Relaxed structures from a DFT study of one Fe atom on free-standing monolayer 1H-MoS2 with one Mo vacancy

They can include metastable forms and reference structures, such as a clean host or a free molecule. Learned potentials proposed many of the starting structures, and made any amorphous part.

A slab (FeMo26S54), relaxed in r2SCAN+rVV10:
81
Lattice="14.2758 8.2421 0 -14.2758 8.2421 0 0 0 17" pbc="T T F"
S 3.175 1.841 6.936
S -7.942 4.587 6.944
S -4.77 4.582 6.943
S -1.592 4.577 6.94
S 1.568 4.572 6.94
S 4.739 4.59 6.944
S 7.905 4.582 6.942
S -9.522 7.336 6.94
S -6.353 7.329 6.942
S -3.181 7.327 6.945
S -0.014 7.331 6.945
S 3.15 7.334 6.943
S 6.317 7.336 6.943
S 9.474 7.324 6.938
S -7.939 10.078 6.944
S -4.771 10.075 6.944
S -1.597 10.086 6.944
S 1.566 10.09 6.944
S 4.738 10.085 6.945
S 7.911 10.083 6.942
S 11.089 10.075 6.947
S -3.205 12.824 6.942
S 3.163 12.836 6.945
S -0.013 12.858 6.95
S -0.017 1.756 6.998
S 12.649 7.339 6.969
S -12.717 7.359 6.974
Mo 1.609 2.744 8.5
Mo -1.59 2.757 8.5
Mo 4.751 2.757 8.5
Mo -9.526 5.506 8.5
Mo -6.354 5.5 8.5
Mo -3.181 5.492 8.5
Mo -0.014 5.494 8.5
Mo 3.149 5.502 8.5
Mo 6.323 5.504 8.5
Mo 9.484 5.497 8.5
Mo -7.935 8.244 8.5
Mo -4.769 8.243 8.5
Mo 11.049 8.228 8.5
Mo -11.092 8.274 8.5
Mo -1.598 8.25 8.5
Mo 1.568 8.254 8.5
Mo 4.734 8.252 8.5
Mo 7.902 8.252 8.5
Fe 14.055 8.276 8.5
Mo -6.358 10.994 8.5
Mo -3.187 10.993 8.5
Mo -0.016 11.011 8.5
Mo 3.154 11.002 8.5
Mo 6.328 10.998 8.5
Mo 9.499 10.994 8.5
Mo -1.632 13.746 8.5
Mo 1.593 13.773 8.501
S -0.017 1.755 10
S 12.65 7.339 10.031
S -12.716 7.358 10.028
S 3.175 1.842 10.064
S -7.942 4.587 10.057
S -4.77 4.582 10.058
S -1.592 4.577 10.06
S 1.568 4.572 10.06
S 4.739 4.59 10.056
S 7.905 4.582 10.059
S -9.521 7.336 10.06
S -6.353 7.329 10.059
S -3.181 7.327 10.056
S -0.014 7.331 10.055
S 3.149 7.334 10.057
S 6.317 7.336 10.057
S 9.474 7.324 10.063
S -7.939 10.078 10.057
S -4.771 10.075 10.056
S -1.597 10.086 10.057
S 1.566 10.09 10.057
S 4.738 10.085 10.056
S 7.912 10.083 10.058
S 11.089 10.075 10.053
S -3.205 12.824 10.058
S 3.163 12.836 10.056
S -0.013 12.858 10.051

A slab (FeMo26S54), relaxed in r2SCAN+rVV10:
81
Lattice="14.2758 8.2421 0 -14.2758 8.2421 0 0 0 17" pbc="T T F"
S -3.158 1.822 6.949
S 3.156 1.823 6.949
S -0.001 1.862 6.943
S -7.922 4.573 6.942
S -4.754 4.574 6.942
S -1.588 4.597 6.943
S 1.586 4.597 6.943
S 4.752 4.574 6.942
S 7.919 4.573 6.942
S -12.664 7.311 6.943
S -9.502 7.317 6.942
S -6.341 7.322 6.943
S -3.172 7.332 6.943
S -0.001 7.338 6.942
S 3.17 7.332 6.943
S 6.339 7.322 6.943
S 9.5 7.317 6.943
S 12.662 7.311 6.944
S -7.938 10.071 6.942
S -4.766 10.071 6.943
S -1.586 10.081 6.942
S 1.584 10.081 6.942
S 4.763 10.071 6.943
S 7.936 10.071 6.942
S -3.189 12.811 6.943
S -0.001 12.838 6.949
S 3.187 12.811 6.942
Fe -0.001 -0.001 8.499
Mo -4.752 2.743 8.5
Mo 4.75 2.743 8.5
Mo -1.574 2.77 8.499
Mo 1.572 2.77 8.499
Mo -9.505 5.487 8.5
Mo -6.339 5.49 8.5
Mo -3.175 5.502 8.5
Mo -0.001 5.51 8.5
Mo 3.172 5.502 8.5
Mo 6.337 5.49 8.5
Mo 9.503 5.487 8.5
Mo -11.091 8.219 8.499
Mo -7.925 8.239 8.5
Mo -4.76 8.242 8.5
Mo -1.587 8.25 8.5
Mo 4.757 8.242 8.5
Mo 7.923 8.239 8.5
Mo 11.089 8.219 8.5
Mo 1.584 8.25 8.5
Mo -6.353 10.986 8.5
Mo -3.179 10.984 8.5
Mo -0.001 10.998 8.5
Mo 3.177 10.985 8.5
Mo 6.351 10.986 8.5
Mo -1.614 13.736 8.5
Mo 1.612 13.736 8.499
S -3.158 1.822 10.051
S 3.156 1.822 10.05
S -0.001 1.86 10.054
S -7.922 4.573 10.058
S -4.754 4.574 10.058
S -1.588 4.597 10.057
S 1.586 4.597 10.057
S 4.752 4.574 10.058
S 7.92 4.573 10.058
S -12.667 7.312 10.053
S -9.502 7.318 10.057
S -6.341 7.322 10.057
S -3.172 7.332 10.057
S -0.001 7.338 10.058
S 3.17 7.332 10.057
S 6.339 7.322 10.057
S 9.5 7.318 10.057
S 12.664 7.311 10.055
S -7.939 10.071 10.058
S -4.766 10.071 10.057
S -1.586 10.08 10.058
S 1.584 10.081 10.058
S 4.763 10.072 10.057
S 7.936 10.071 10.058
S -3.189 12.811 10.057
S -0.001 12.839 10.051
S 3.187 12.811 10.057

A slab (FeMo26S54), relaxed in r2SCAN+rVV10:
81
Lattice="14.2758 8.2421 0 -14.2758 8.2421 0 0 0 17" pbc="T T F"
S -7.931 4.583 6.944
S -4.759 4.588 6.944
S -1.579 4.558 6.937
S 1.577 4.559 6.936
S 4.757 4.588 6.944
S 7.928 4.584 6.945
S -9.509 7.329 6.935
S -6.339 7.332 6.942
S -3.167 7.323 6.944
S -0.001 7.319 6.948
S 3.164 7.323 6.944
S 6.337 7.332 6.942
S 9.507 7.329 6.935
S -11.084 10.083 6.935
S -7.922 10.078 6.944
S -4.752 10.077 6.945
S -1.584 10.079 6.944
S 1.581 10.079 6.944
S 4.749 10.077 6.944
S 7.919 10.078 6.944
S 11.081 10.083 6.935
S -3.18 12.831 6.94
S -0.001 12.842 6.947
S 3.177 12.832 6.94
S -0.001 1.67 7.047
S -12.728 7.364 7.006
S 12.727 7.365 7.008
Mo -1.622 2.737 8.5
Mo 1.619 2.739 8.5
Mo -4.771 2.757 8.5
Mo 4.768 2.757 8.5
Mo -9.515 5.502 8.5
Mo -6.344 5.502 8.5
Mo -3.163 5.49 8.5
Mo -0.001 5.476 8.5
Mo 3.161 5.49 8.5
Mo 6.341 5.502 8.5
Mo 9.513 5.502 8.5
Mo -7.925 8.244 8.5
Mo -4.752 8.243 8.5
Mo -1.585 8.243 8.5
Mo 1.583 8.244 8.5
Mo 4.75 8.243 8.5
Mo 7.922 8.244 8.5
Mo -11.059 8.274 8.5
Mo 11.057 8.275 8.5
Mo -6.339 10.993 8.5
Mo -3.168 10.997 8.5
Mo -0.001 10.999 8.5
Mo 3.166 10.998 8.5
Mo 6.337 10.993 8.5
Mo -1.609 13.744 8.5
Mo 1.606 13.745 8.5
Fe 0 16.366 8.5
S -0.001 1.67 9.953
S -12.728 7.365 9.993
S 12.727 7.365 9.992
S -7.931 4.583 10.055
S -4.759 4.588 10.056
S -1.579 4.558 10.063
S 1.577 4.559 10.063
S 4.757 4.588 10.056
S 7.928 4.584 10.056
S -9.509 7.329 10.065
S -6.339 7.332 10.057
S -3.167 7.323 10.056
S -0.001 7.319 10.052
S 3.164 7.323 10.056
S 6.337 7.332 10.058
S 9.507 7.329 10.065
S -11.084 10.083 10.064
S -7.922 10.078 10.056
S -4.752 10.077 10.056
S -1.583 10.078 10.056
S 1.581 10.079 10.056
S 4.749 10.077 10.056
S 7.919 10.078 10.056
S 11.081 10.084 10.065
S -3.179 12.831 10.061
S -0.001 12.842 10.054
S 3.177 12.832 10.061
